Relaxed point defects in SSe3Mg4 (Pm-3m)

Each is one defect in a periodic cell, named by the atoms that it adds and removes. Nearby atoms may have rearranged, and its site needn't be the most stable one. Unless it was free, the lattice is the bulk crystal's, which may come from another functional.

Se in place of one Mg atom (Mg31S8Se25, charge -3, atomic moments summing to 0.6 μB), relaxed in r2SCAN+rVV10:
64
Lattice="10.7857 0 0 0 10.7857 0 0 0 10.7857" pbc="T T T"
Mg 8.097 0.006 0.005
Mg 0.013 2.667 0.03
Mg 5.398 2.671 0.034
Se 8.1 2.752 0.017
Mg 2.704 5.167 0.044
S 5.453 5.337 0.009
Mg 8.093 5.389 0.027
S 10.73 5.351 0.014
Se 8.09 8.035 0.037
Mg 5.298 8.185 0.05
S 5.695 0.041 0.144
S 10.498 0.032 0.149
Mg 0.085 8.157 0.054
Se 2.697 7.611 0.252
Se 2.708 10.757 2.5
Mg 2.702 2.653 2.612
Mg 0.004 0.002 2.682
Mg 5.404 0.005 2.683
Se 5.417 2.735 2.717
Mg 8.097 2.676 2.702
Se 10.776 2.734 2.714
Mg 0.015 5.394 2.717
Mg 5.386 5.394 2.713
Se 8.092 5.395 2.743
Se 10.765 8.05 2.74
Se 5.419 8.053 2.732
Mg 8.094 8.113 2.721
Se 8.092 0.002 2.763
Se 2.703 5.346 2.778
Mg 2.699 8.076 2.756
Mg 2.732 10.775 4.973
S 5.445 0.002 5.238
S 10.732 -0.001 5.223
Se 2.705 2.847 5.26
Mg 8.101 0.016 5.414
Mg 0.033 2.609 5.414
Mg 5.374 2.62 5.412
Se 8.094 2.735 5.406
Mg 2.699 5.433 5.394
Mg 8.093 5.412 5.425
S 10.763 5.434 5.445
Se 2.702 8.091 5.44
Se 8.088 8.089 5.434
Mg 5.402 8.165 5.429
Mg 10.783 8.169 5.428
S 5.421 5.43 5.451
Se 2.628 0.416 7.347
Se 8.167 0.018 8.065
Se 5.415 2.671 8.1
Mg 8.093 2.667 8.112
Se 10.762 2.728 8.099
Mg 2.693 2.834 8.053
Mg 5.4 5.403 8.143
Se 8.08 5.422 8.103
Mg 10.779 5.41 8.142
Se 2.706 5.456 8.07
Se 0.006 8.113 8.129
Se 5.401 8.141 8.13
Mg 8.092 8.165 8.142
Mg 2.696 8.196 8.249
Mg 0.295 10.778 8.491
Mg 4.954 10.782 8.536
Se 2.704 10.165 9.835
Se 2.704 2.672 10.746

Mg in place of one S atom (Mg33S7Se24, charge +2), loosely relaxed in r2SCAN+rVV10:
64
Lattice="10.7857 0 0 0 10.7857 0 0 0 10.7857" pbc="T T T"
Mg 2.742 0.01 0.011
Mg 0.011 2.748 0.011
Se 2.679 2.68 0.001
Se 8.088 2.657 0.015
Mg 5.361 2.767 0.007
Mg 2.768 5.36 0.004
S 5.423 5.422 0.002
Mg 8.05 5.373 0.013
Mg 5.373 8.05 0.015
Se 2.66 8.085 0.014
Se 8.201 8.205 0.02
Mg 7.561 0.093 0.095
Mg 0.094 7.568 0.093
Mg 0.011 0.011 2.742
Se 2.679 0.001 2.679
Se 8.086 0.015 2.659
Se 0.003 2.683 2.682
Mg 2.706 2.706 2.706
Se 5.398 2.694 2.694
Mg 8.093 2.718 2.718
Se 2.695 5.399 2.693
Mg 5.4 5.4 2.728
Se 8.105 5.412 2.695
Se 0.013 8.085 2.658
Mg 2.719 8.09 2.719
Se 5.413 8.107 2.698
Mg 8.101 8.102 2.728
Mg 5.36 0.007 2.768
Mg 0.005 5.36 2.768
S 10.762 10.756 5.231
Mg 2.769 0.004 5.359
S 5.423 0.002 5.423
Mg 8.05 0.013 5.373
Se 2.695 2.693 5.399
Mg 5.4 2.728 5.4
Se 8.105 2.695 5.412
Mg 0.005 2.768 5.36
S 0.004 5.423 5.423
Mg 2.728 5.398 5.398
S 5.402 5.402 5.402
Mg 8.068 5.405 5.405
Mg 0.015 8.052 5.371
Se 2.696 8.105 5.413
Mg 5.406 8.068 5.407
Se 8.118 8.116 5.42
Mg 0.095 0.092 7.562
Mg 5.373 0.015 8.05
Se 2.661 0.014 8.084
Se 0.013 2.657 8.085
Mg 2.72 2.719 8.091
Se 5.414 2.698 8.107
Mg 8.101 2.728 8.102
Mg 0.015 5.372 8.051
Se 2.696 5.413 8.105
Mg 5.406 5.407 8.068
Se 8.118 5.42 8.116
Mg 2.727 8.103 8.103
Se 5.418 8.117 8.117
Mg 8.095 8.097 8.097
Se 8.202 0.02 8.205
Se 0.019 8.212 8.211
Mg 10.313 10.321 10.313
S 10.762 5.236 10.756
S 5.23 10.764 10.763

Mg in place of one S atom (Mg33S7Se24, charge +4), loosely relaxed in r2SCAN+rVV10:
64
Lattice="10.7857 0 0 0 10.7857 0 0 0 10.7857" pbc="T T T"
Mg 2.915 0.02 0.021
Se 2.644 2.645 0.005
Se 8.147 2.651 0.015
Mg 5.35 2.808 0.01
Mg 0.024 2.923 0.026
Mg 8.068 5.347 0.02
Mg 2.806 5.353 0.006
S 5.436 5.434 0.013
Se 2.658 8.138 0.014
Mg 5.345 8.067 0.02
Se 8.186 8.198 0.045
Mg 7.513 0.209 0.213
Mg 0.203 7.531 0.188
Se 2.644 0.006 2.645
Se 0.007 2.649 2.649
Se 0.012 8.14 2.644
Se 8.146 0.016 2.656
Mg 2.721 2.721 2.721
Se 5.408 2.681 2.681
Mg 8.091 2.742 2.742
Se 2.684 5.408 2.68
Mg 5.404 5.404 2.744
Se 8.122 5.421 2.692
Mg 2.74 8.09 2.739
Se 5.421 8.125 2.695
Mg 5.35 0.01 2.808
Mg 0.009 5.36 2.806
Mg 8.093 8.094 2.768
Mg 0.024 0.025 2.921
Mg 0.022 8.065 5.331
S 10.746 10.738 5.281
Mg 2.807 0.007 5.353
S 5.435 0.013 5.433
Mg 8.068 0.02 5.351
Se 2.684 2.681 5.408
Mg 5.404 2.744 5.404
Se 8.122 2.694 5.42
Mg 0.009 2.807 5.36
S 0.015 5.437 5.437
Mg 2.748 5.401 5.4
S 5.408 5.405 5.405
Mg 8.066 5.4 5.4
Se 2.692 8.12 5.42
Mg 5.403 8.065 5.402
Se 8.127 8.122 5.417
Mg 0.207 0.188 7.527
Mg 8.004 8.007 8.006
Se 2.662 0.014 8.138
Mg 5.349 0.021 8.068
Se 0.012 2.643 8.141
Mg 2.74 2.739 8.089
Se 5.421 2.697 8.125
Mg 8.093 2.767 8.093
Mg 0.023 5.331 8.065
Se 2.691 5.421 8.12
Mg 5.402 5.402 8.065
Se 8.128 5.417 8.123
Mg 2.771 8.094 8.093
Se 5.414 8.119 8.12
Se 8.184 0.044 8.194
Se 0.047 8.211 8.209
Mg 9.729 9.764 9.758
S 10.747 5.284 10.738
S 5.274 10.746 10.746

Mg in place of one S atom (Mg33S7Se24, charge +3, atomic moments summing to 0.3 μB), loosely relaxed in r2SCAN+rVV10:
64
Lattice="10.7857 0 0 0 10.7857 0 0 0 10.7857" pbc="T T T"
Mg 2.812 0.001 0
Se 2.654 2.656 0
Se 8.105 2.664 0.018
Mg 0.002 2.816 0.004
Mg 5.347 2.788 0.009
Mg 2.788 5.349 0.006
S 5.431 5.429 0.009
Mg 8.06 5.363 0.018
Se 2.668 8.1 0.017
Mg 5.362 8.06 0.02
Se 8.22 8.228 0.025
Mg 7.518 0.162 0.163
Mg 0.16 7.528 0.153
Se 2.654 0 2.655
Se 8.105 0.018 2.665
Se 0.002 2.659 2.659
Mg 2.711 2.71 2.71
Se 5.399 2.689 2.689
Mg 8.09 2.732 2.732
Se 2.691 5.4 2.688
Mg 5.403 5.403 2.737
Se 8.114 5.419 2.695
Se 0.015 8.1 2.661
Mg 2.732 8.088 2.73
Se 5.42 8.116 2.699
Mg 8.101 8.101 2.747
Mg 0.002 0.004 2.816
Mg 5.347 0.009 2.788
Mg 0.008 5.351 2.789
S 10.755 10.749 5.241
Mg 2.789 0.006 5.349
S 5.431 0.009 5.429
Mg 8.061 0.018 5.363
Se 2.691 2.688 5.399
Mg 5.403 2.737 5.402
Se 8.115 2.696 5.419
Mg 0.008 2.789 5.351
S 0.011 5.431 5.431
Mg 2.739 5.401 5.401
S 5.406 5.406 5.405
Mg 8.07 5.408 5.408
Mg 0.02 8.06 5.355
Se 2.696 8.114 5.419
Mg 5.41 8.07 5.411
Se 8.126 8.123 5.423
Mg 0.161 0.153 7.526
Se 2.669 0.017 8.1
Mg 5.363 0.02 8.06
Se 0.015 2.661 8.1
Mg 2.732 2.731 8.087
Se 5.421 2.7 8.116
Mg 8.101 2.747 8.101
Mg 0.02 5.355 8.06
Se 2.696 5.419 8.114
Mg 5.41 5.411 8.07
Se 8.126 5.424 8.123
Mg 2.747 8.102 8.102
Se 5.421 8.123 8.123
Mg 8.065 8.067 8.066
Se 8.219 0.025 8.227
Se 0.027 8.236 8.235
Mg 9.988 10.003 10.001
S 10.755 5.242 10.749
S 5.236 10.757 10.757

Mg in place of one S atom (Mg33S7Se24, charge +1, atomic moments summing to 0.3 μB), relaxed in r2SCAN+rVV10:
64
Lattice="10.7857 0 0 0 10.7857 0 0 0 10.7857" pbc="T T T"
Se 8.031 2.749 0.027
Mg 5.342 2.784 0.01
S 5.41 5.422 0.001
Mg 8.044 5.429 0.014
Se 8.195 8.203 0.009
Mg 7.625 0.142 0.148
Mg 10.742 2.829 0.054
Se 0.012 8.116 2.629
Mg 2.679 2.696 2.696
Se 5.372 2.7 2.701
Mg 8.07 2.726 2.727
Se 10.765 2.716 2.715
Se 2.691 5.392 2.682
Mg 5.391 5.405 2.717
Se 8.092 5.424 2.704
Mg 10.781 5.395 2.737
Mg 2.711 8.088 2.675
Se 5.407 8.105 2.686
Mg 8.102 8.12 2.71
Se 2.655 10.784 2.665
Mg 5.341 0.009 2.784
Se 8.028 0.026 2.752
Mg 10.738 0.052 2.818
Mg 0.021 8.013 5.346
S 10.771 10.769 5.311
S 5.412 0.001 5.422
Mg 8.047 0.013 5.43
Se 2.692 2.681 5.391
Mg 5.392 2.716 5.405
Se 8.093 2.703 5.425
Mg 10.782 2.737 5.395
S 0.007 5.38 5.38
Mg 2.723 5.381 5.381
S 5.397 5.392 5.392
Mg 8.072 5.405 5.406
Se 2.713 8.083 5.37
Mg 5.415 8.069 5.389
Se 8.114 8.105 5.404
Mg 2.764 10.773 5.355
Mg 0.132 10.734 7.707
Mg 0.022 5.346 8.012
Se 0.035 8.047 8.049
Se 2.735 10.764 8.036
Se 0.013 2.628 8.118
Mg 2.712 2.675 8.088
Se 5.408 2.686 8.106
Mg 8.103 2.709 8.121
Se 2.713 5.37 8.083
Mg 5.415 5.389 8.069
Se 8.114 5.402 8.106
Mg 2.733 8.067 8.066
Se 5.435 8.09 8.092
Mg 8.129 8.092 8.094
Mg 5.413 10.778 8.06
Se 8.199 0.007 8.206
Mg 10.375 10.568 10.547
Mg 0.124 7.715 10.737
Mg 2.718 10.738 10.735
Se 2.656 2.666 10.784
S 10.771 5.317 10.77
Mg 2.761 5.357 10.773
Se 2.729 8.039 10.763
Mg 5.409 8.061 10.778
S 5.258 10.774 10.773

Mg in place of one Se atom (Mg33S8Se23, charge +2), loosely relaxed in r2SCAN+rVV10:
64
Lattice="10.7857 0 0 0 10.7857 0 0 0 10.7857" pbc="T T T"
Mg 2.724 0.036 0.036
S 5.426 0.047 0.047
Mg 8.072 0.012 0.012
Se 2.662 2.73 0.002
Mg 5.374 2.728 0.004
Mg 2.757 5.432 0.002
S 5.421 5.4 0.024
Mg 8.081 5.448 0.015
Mg 0.022 7.991 0.001
Se 2.694 8.127 0.024
Mg 5.41 8.118 0.012
Se 8.128 8.135 0.038
Se 8.226 2.738 0.132
S 0.019 0.203 0.207
Mg 10.175 1.964 1.964
Se 2.662 0.001 2.73
Mg 5.374 0.003 2.729
Se 8.225 0.132 2.739
Mg 2.531 2.703 2.704
Se 5.204 2.682 2.684
Mg 10.782 5.205 2.698
Se 2.669 5.368 2.695
Mg 5.357 5.415 2.708
Se 8.084 5.37 2.716
Se 10.772 7.872 2.679
Mg 2.721 8.05 2.708
Se 5.422 8.122 2.71
Mg 8.089 8.074 2.72
Mg 7.638 2.84 2.842
Mg 0.14 10.292 2.94
Mg 10.782 2.697 5.207
Mg 2.756 0.001 5.433
S 5.42 0.023 5.402
Mg 8.081 0.014 5.449
Se 2.669 2.694 5.369
Mg 5.357 2.707 5.417
Se 8.084 2.715 5.372
Mg 2.726 5.398 5.399
S 5.396 5.388 5.389
Mg 8.077 5.419 5.42
S 10.784 5.359 5.359
Mg 0.011 7.989 5.42
Se 2.698 8.094 5.396
Mg 5.402 8.089 5.415
Se 8.109 8.113 5.4
S 0.013 10.769 5.369
Se 10.773 2.678 7.874
Mg 0.022 0 7.988
Mg 0.011 5.42 7.99
Se 2.694 0.023 8.127
Mg 5.41 0.012 8.118
Se 8.128 0.037 8.136
Mg 2.721 2.707 8.051
Se 5.422 2.709 8.124
Mg 8.089 2.719 8.074
Se 2.698 5.395 8.095
Mg 5.403 5.414 8.089
Se 8.109 5.399 8.114
Se 0.011 8.12 8.121
Mg 2.717 8.1 8.101
Se 5.41 8.109 8.11
Mg 8.096 8.11 8.111
Mg 0.14 2.943 10.293
S 0.013 5.37 10.769

Mg in place of one Se atom (Mg33S8Se23, charge +4), relaxed in r2SCAN+rVV10:
64
Lattice="10.7857 0 0 0 10.7857 0 0 0 10.7857" pbc="T T T"
Se 2.678 2.734 0.011
Se 8.114 2.728 0.006
S 5.392 5.402 -0.001
Se 2.654 8.146 0.028
Se 8.133 8.14 0.015
S 5.387 0.045 0.096
S 10.784 5.253 0.122
Mg 0.007 10.233 1.846
Mg 2.886 2.795 2.598
Mg 7.889 2.789 2.587
Mg 5.357 0.019 2.68
Se 2.244 0.243 2.732
Se 8.503 0.191 2.692
Se 5.392 2.669 2.714
Se 2.661 5.369 2.668
Mg 5.391 5.435 2.67
Se 8.112 5.376 2.66
Mg 10.775 5.519 2.672
Se 0.004 7.995 2.684
Mg 2.697 8.064 2.696
Mg 8.086 8.079 2.687
Se 5.389 8.171 2.674
Mg 10.67 1.274 4.025
Se 8.561 2.659 5.138
Se 2.372 2.692 5.218
S 10.779 5.662 5.224
S 5.387 0.128 5.256
S 5.407 5.3 5.339
Mg 8.052 5.457 5.347
Se 2.764 8.109 5.35
Se 8.031 8.115 5.344
Mg 5.258 2.711 5.369
Mg 2.767 5.473 5.36
Mg 0.003 8.095 5.44
Mg 5.396 8.084 5.392
Mg 2.685 10.736 5.444
Mg 8.028 10.737 5.436
S 0.023 10.501 5.68
Mg 0.059 3.478 5.887
Se 5.404 2.719 8.003
Se 2.666 5.384 8.048
Se 8.12 5.377 8.034
Se 2.766 0.044 8.065
Mg 5.391 0.003 8.079
Se 8.026 0.047 8.057
Mg 2.706 2.707 8.095
Mg 8.093 2.707 8.089
Mg 5.394 5.415 8.074
Se 0.002 8.035 8.144
Mg 2.702 8.113 8.075
Se 5.396 8.095 8.087
Mg 8.088 8.11 8.065
Mg 10.785 10.743 8.075
Se 10.784 2.721 8.158
Mg 10.781 5.445 8.345
S 0.011 0.202 10.49
Mg 0.008 2.727 10.639
Mg 2.743 0.049 10.704
Mg 8.033 0.043 10.7
Mg 5.394 2.724 10.734
Mg 7.991 5.427 10.746
Mg 0.003 7.763 10.725
Mg 2.796 5.429 10.751
Mg 5.394 8.106 10.765

Mg in place of one Se atom (Mg33S8Se23, charge -2), loosely relaxed in r2SCAN+rVV10:
64
Lattice="10.7857 0 0 0 10.7857 0 0 0 10.7857" pbc="T T T"
Se 2.652 2.665 0.036
Mg 2.669 5.354 0.019
Mg 10.672 2.533 0.41
Mg 0.283 10.582 2.262
Mg 7.867 2.993 2.405
Mg 5.499 0.019 2.67
Se 8.184 0.067 2.657
Se 5.318 2.714 2.661
Se 2.628 5.319 2.703
Mg 5.332 5.404 2.701
Se 7.997 5.605 2.673
Se 0.021 8.021 2.664
Mg 2.695 8.011 2.69
Se 5.388 8.093 2.666
Mg 8.11 8.202 2.672
Se 2.888 10.673 2.666
Mg 2.221 2.524 2.799
Mg 10.63 4.956 2.918
Mg 10.258 2.167 3.25
Mg 2.672 0.037 5.349
Se 8.113 2.737 5.344
S 5.436 0.001 5.372
Mg 8.149 0.044 5.357
Se 2.91 2.727 5.439
Mg 5.489 2.715 5.385
Mg 2.772 5.432 5.386
Mg 8.088 5.434 5.37
S 5.411 5.451 5.39
Se 2.744 8.107 5.39
Mg 5.419 8.135 5.366
Se 8.088 8.129 5.383
Mg 0.021 8.193 5.383
S 0.024 10.723 5.421
S 0.017 5.635 5.525
Mg 0.252 3.147 5.595
Mg 0.025 0.01 7.982
Mg 5.421 0.016 8.039
Mg 8.077 2.725 7.966
Se 8.091 0.012 8.05
Se 0.011 2.718 8.149
Mg 2.682 2.679 8.127
Se 5.351 2.71 8.109
Se 2.713 5.395 8.095
Mg 5.392 5.402 8.104
Se 8.069 5.44 8.06
Se 0.018 8.087 8.104
Mg 2.697 8.08 8.072
Se 5.398 8.1 8.075
Mg 8.109 8.121 8.058
Se 2.742 10.767 8.061
Mg 10.779 5.418 8.186
Se 8.018 2.725 10.554
S 0.017 10.657 10.569
Mg 8.119 0.026 10.741
Se 8.081 8.113 10.743
Mg 2.779 10.777 10.737
S 5.422 10.772 10.738
Mg 5.341 2.686 10.77
S 5.375 5.401 10.774
Mg 8.132 5.414 10.761
S 10.776 5.383 10.776
Mg 0.004 7.99 10.764
Se 2.722 8.071 10.765
Mg 5.407 8.073 10.769

Mg in place of one Se atom (Mg33S8Se23, charge +3, atomic moments summing to 0.3 μB), loosely relaxed in r2SCAN+rVV10:
64
Lattice="10.7857 0 0 0 10.7857 0 0 0 10.7857" pbc="T T T"
Se 2.687 2.723 0.027
Se 8.099 2.721 0.015
Se 2.665 8.127 0.008
Se 8.127 8.126 0.002
S 5.395 0.03 0.065
S 0 5.283 0.091
Mg 0.023 10.213 1.937
Mg 2.813 2.761 2.635
Mg 7.91 2.779 2.606
Mg 5.37 0.019 2.668
Se 2.373 0.134 2.691
Se 8.422 0.132 2.674
Se 5.376 2.669 2.715
Se 2.681 5.363 2.674
Mg 5.388 5.415 2.675
Se 8.097 5.367 2.666
Mg 10.782 5.382 2.698
Se 0.003 7.935 2.668
Mg 2.7 8.073 2.69
Mg 8.092 8.072 2.683
Se 5.396 8.157 2.672
Mg 10.63 1.494 3.833
Se 8.422 2.695 5.236
S 5.396 0.11 5.274
Se 2.441 2.716 5.286
S 10.781 5.622 5.29
Se 8.046 8.125 5.346
Mg 5.322 2.724 5.371
S 5.407 5.333 5.356
Mg 2.761 5.47 5.365
Mg 8.052 5.463 5.358
Mg 0.003 8.141 5.394
Se 2.746 8.123 5.353
Mg 5.396 8.111 5.384
Mg 2.687 10.77 5.41
Mg 8.051 10.76 5.415
S 0.01 10.638 5.544
Mg 0.039 3.398 5.906
Se 5.402 2.72 8.021
Mg 0.002 10.784 8.031
Se 2.749 0.041 8.052
Mg 5.393 0.009 8.057
Se 8.042 0.041 8.05
Mg 2.702 2.709 8.102
Mg 8.093 2.709 8.089
Se 2.671 5.394 8.057
Mg 5.394 5.419 8.077
Se 8.114 5.391 8.05
Se 0.003 8.074 8.102
Mg 2.703 8.116 8.068
Se 5.396 8.103 8.077
Mg 8.089 8.113 8.061
Se 10.782 2.728 8.209
Mg 10.783 5.455 8.307
S 0.01 0.129 10.534
Mg 2.749 0.036 10.708
Mg 8.043 0.034 10.7
Mg 0.004 7.808 10.709
Mg 0.002 2.698 10.76
Mg 5.39 2.718 10.758
Mg 2.773 5.417 10.76
S 5.394 5.401 10.783
Mg 8.016 5.419 10.754
Mg 5.396 8.1 10.759

Mg in place of one Se atom (Mg33S8Se23, charge +1, atomic moments summing to 0.3 μB), loosely relaxed in r2SCAN+rVV10:
64
Lattice="10.7857 0 0 0 10.7857 0 0 0 10.7857" pbc="T T T"
Mg 2.71 0.018 0.014
S 5.449 0.029 0.034
Mg 8.106 0.009 0.014
Mg 5.428 2.711 0.015
S 5.417 5.4 0.016
Mg 8.093 5.443 0.031
Se 2.715 8.107 0.004
Mg 5.418 8.112 0.011
Se 8.116 8.125 0.028
S 0.021 0.047 0.096
Se 8.246 2.736 0.121
Mg 10.171 2.086 2.06
Mg 2.474 2.653 2.621
Mg 5.411 0.013 2.711
Se 8.243 0.104 2.737
Se 5.252 2.688 2.694
Mg 10.721 5.179 2.718
Se 2.652 5.346 2.685
Mg 5.341 5.417 2.703
Se 8.028 5.461 2.725
Se 10.784 7.888 2.683
Mg 2.719 8.033 2.689
Se 5.407 8.127 2.71
Mg 8.09 8.125 2.722
Se 2.713 10.749 2.704
Mg 7.725 2.912 2.938
Mg 0.171 10.339 2.89
Mg 10.703 2.72 5.187
Se 2.642 2.688 5.336
Mg 2.735 0 5.41
S 5.41 0.014 5.398
Mg 8.087 0.029 5.443
Mg 5.334 2.703 5.422
Mg 2.705 5.386 5.385
S 5.378 5.397 5.397
Mg 8.062 5.428 5.432
S 10.76 5.374 5.381
Mg 10.779 8.004 5.407
Se 2.687 8.085 5.384
Mg 5.389 8.094 5.409
Se 8.094 8.123 5.414
S 0.014 10.776 5.363
Se 8.016 2.722 5.483
Se 0.003 2.676 7.914
Mg 2.727 2.693 8.025
Mg 10.783 5.408 8.01
Se 2.709 0.005 8.103
Mg 5.416 0.01 8.115
Se 8.12 0.024 8.13
Se 5.417 2.706 8.126
Mg 8.097 2.719 8.139
Se 2.691 5.388 8.081
Mg 5.393 5.406 8.096
Se 8.097 5.411 8.126
Se 0.014 8.103 8.096
Mg 2.713 8.087 8.085
Se 5.405 8.104 8.103
Mg 8.097 8.113 8.117
Mg 0.023 10.775 8.069
Mg 0.213 2.92 10.372
Se 2.755 2.707 10.724
S 0.02 5.386 10.77
Mg 2.744 5.415 10.782
Mg 0.024 8.086 10.776

Mg in place of one Se atom (Mg33S8Se23, charge -1, atomic moments summing to 0.3 μB), relaxed in r2SCAN+rVV10:
64
Lattice="10.7857 0 0 0 10.7857 0 0 0 10.7857" pbc="T T T"
Mg 2.678 5.363 0.009
S 10.781 5.359 0.018
Mg 0.001 2.501 0.317
Mg 0.271 10.501 2.217
Mg 7.813 2.931 2.572
Se 2.86 10.683 2.646
Mg 5.489 0.006 2.658
Se 8.182 0.078 2.655
Mg 2.376 2.567 2.679
Se 5.267 2.705 2.685
Se 2.647 5.333 2.697
Mg 5.34 5.405 2.701
Se 8.021 5.537 2.693
Se 0.013 7.979 2.66
Mg 2.708 8.013 2.678
Se 5.406 8.09 2.669
Mg 8.111 8.176 2.676
Mg 10.682 5.034 2.897
Mg 10.341 2.104 3.256
S 0.016 0.034 5.344
Mg 2.682 0.038 5.332
S 5.42 0.021 5.363
Mg 8.11 0.052 5.358
Se 2.78 2.731 5.403
Mg 5.421 2.735 5.406
Se 8.076 2.748 5.396
Mg 2.75 5.437 5.385
S 5.396 5.445 5.392
Mg 8.069 5.449 5.393
Se 2.727 8.116 5.374
Mg 5.407 8.141 5.37
Se 8.087 8.139 5.378
Mg 0.011 8.216 5.356
S 10.784 5.615 5.513
Mg 0.123 3.157 5.678
Mg 0.023 0.025 7.953
Mg 5.42 0.019 8.032
Se 2.735 10.777 8.039
Se 8.094 0.021 8.051
Mg 2.686 2.686 8.095
Se 5.371 2.718 8.107
Mg 8.068 2.728 8.051
Se 2.703 5.396 8.088
Mg 5.389 5.411 8.106
Se 8.074 5.435 8.083
Se 0.013 8.105 8.067
Mg 2.7 8.086 8.061
Se 5.4 8.104 8.073
Mg 8.105 8.122 8.064
Se 10.782 2.72 8.202
Mg 10.778 5.43 8.2
S 0.026 10.654 10.555
Mg 8.114 0.014 10.738
Se 8.08 2.716 10.701
Mg 0.013 7.972 10.744
Mg 2.797 10.77 10.71
S 5.429 10.776 10.738
Se 2.701 2.67 10.769
Mg 5.378 2.686 10.781
S 5.385 5.391 10.783
Mg 8.121 5.407 10.784
Se 2.724 8.073 10.756
Mg 5.415 8.069 10.766
Se 8.096 8.107 10.754

One S vacancy (Mg64S15Se48, charge +2), relaxed in r2SCAN+rVV10:
127
Lattice="10.7857 10.7857 0 10.7857 0 -10.7857 0 10.7857 -10.7857" pbc="T T T"
Mg 13.49 13.489 -18.868
Mg 16.179 16.178 -18.861
Mg 18.868 18.867 -18.868
Mg 10.786 10.786 -18.507
Se 8.095 8.094 -16.181
Mg 10.786 8.061 -16.158
Se 13.477 8.094 -16.181
Mg 8.061 10.785 -16.158
Mg 13.511 10.785 -16.158
Se 8.095 13.476 -16.181
Mg 10.786 13.51 -16.158
Se 13.477 13.476 -16.181
Mg 16.179 13.495 -16.179
Mg 13.496 16.178 -16.179
S 16.179 16.178 -16.179
Mg 18.861 16.178 -16.179
Mg 16.179 18.861 -16.179
S 10.786 10.785 -16.08
Se 8.095 5.39 -13.476
Mg 10.786 5.413 -13.51
Se 13.477 5.39 -13.477
Se 5.39 8.094 -13.476
Mg 8.093 8.092 -13.479
Se 10.786 8.093 -13.478
Mg 13.479 8.093 -13.479
Se 16.181 8.095 -13.477
Mg 5.414 10.785 -13.51
Se 8.094 10.785 -13.478
Se 13.478 10.786 -13.478
Mg 16.158 10.786 -13.511
Se 5.391 13.476 -13.477
Mg 8.093 13.478 -13.479
Se 10.786 13.478 -13.478
Mg 13.479 13.478 -13.479
Se 16.182 13.477 -13.476
Mg 18.869 13.488 -13.489
Se 8.095 16.181 -13.477
Mg 10.787 16.158 -13.51
Se 13.477 16.181 -13.476
Mg 16.179 16.178 -13.496
Mg 13.49 18.868 -13.489
Mg 10.786 10.785 -13.443
Se 8.14 2.645 -10.786
Mg 10.786 3.064 -10.786
S 5.393 5.392 -10.786
Mg 8.061 5.414 -10.786
Mg 13.511 5.413 -10.786
S 10.784 5.491 -10.786
Se 2.646 8.14 -10.786
Mg 5.414 8.061 -10.786
Se 8.094 8.094 -10.786
Mg 10.786 8.128 -10.786
Se 13.479 8.093 -10.786
Mg 16.158 8.061 -10.786
Mg 3.066 10.786 -10.786
S 5.492 10.783 -10.785
Mg 8.129 10.786 -10.786
S 10.786 10.785 -10.786
Mg 13.443 10.785 -10.786
S 16.08 10.788 -10.786
Mg 18.507 10.785 -10.786
Mg 10.786 13.443 -10.786
Mg 5.414 13.51 -10.786
Se 8.094 13.478 -10.786
Se 13.478 13.477 -10.786
Mg 16.158 13.51 -10.786
S 10.788 16.08 -10.785
Mg 8.061 16.158 -10.786
Mg 13.511 16.157 -10.786
Mg 10.786 18.506 -10.786
Se 8.138 0 -8.138
Se 10.786 2.647 -8.138
Mg 8.083 2.703 -8.082
Mg 5.393 5.392 -8.076
Se 8.095 5.39 -8.095
Mg 10.786 5.413 -8.061
Se 13.477 5.39 -8.094
Se 0 8.138 -8.139
Mg 2.704 8.082 -8.083
Se 5.39 8.094 -8.095
Mg 8.093 8.093 -8.093
Se 10.786 8.093 -8.094
Mg 13.479 8.093 -8.093
Se 16.181 8.095 -8.095
Se 2.648 10.785 -8.139
Mg 5.414 10.785 -8.061
Se 8.094 10.785 -8.094
Mg 10.786 10.785 -8.128
Se 13.478 10.786 -8.094
Mg 16.158 10.786 -8.061
Se 5.391 13.476 -8.094
Mg 8.093 13.478 -8.093
Se 10.786 13.478 -8.094
Mg 13.479 13.478 -8.093
Se 16.182 13.477 -8.095
Se 8.095 16.181 -8.094
Mg 10.786 16.158 -8.061
Se 13.477 16.181 -8.095
S 10.786 10.786 -5.491
S 5.393 0 -5.393
Mg 5.393 2.71 -5.393
S 0 5.393 -5.393
Mg 2.71 5.393 -5.393
S 5.393 5.392 -5.392
Mg 8.076 5.392 -5.393
S 10.786 5.393 -5.393
Mg 5.393 8.075 -5.393
Se 8.095 8.094 -5.39
Mg 10.786 8.061 -5.414
Se 13.477 8.094 -5.39
S 5.393 10.785 -5.393
Mg 8.061 10.786 -5.414
Mg 13.511 10.785 -5.414
Se 8.095 13.476 -5.39
Mg 10.786 13.51 -5.414
Se 13.477 13.476 -5.39
Mg 10.786 10.785 -3.065
Mg 2.704 2.703 -2.704
Mg 5.393 5.392 -2.71
Mg 8.082 8.082 -2.704
Se 2.648 0 -2.648
Se 0 2.647 -2.647
Se 10.786 8.138 -2.648
Se 8.139 10.786 -2.647
Se 2.65 2.649 0
S 5.393 5.393 0
Se 8.137 8.136 0
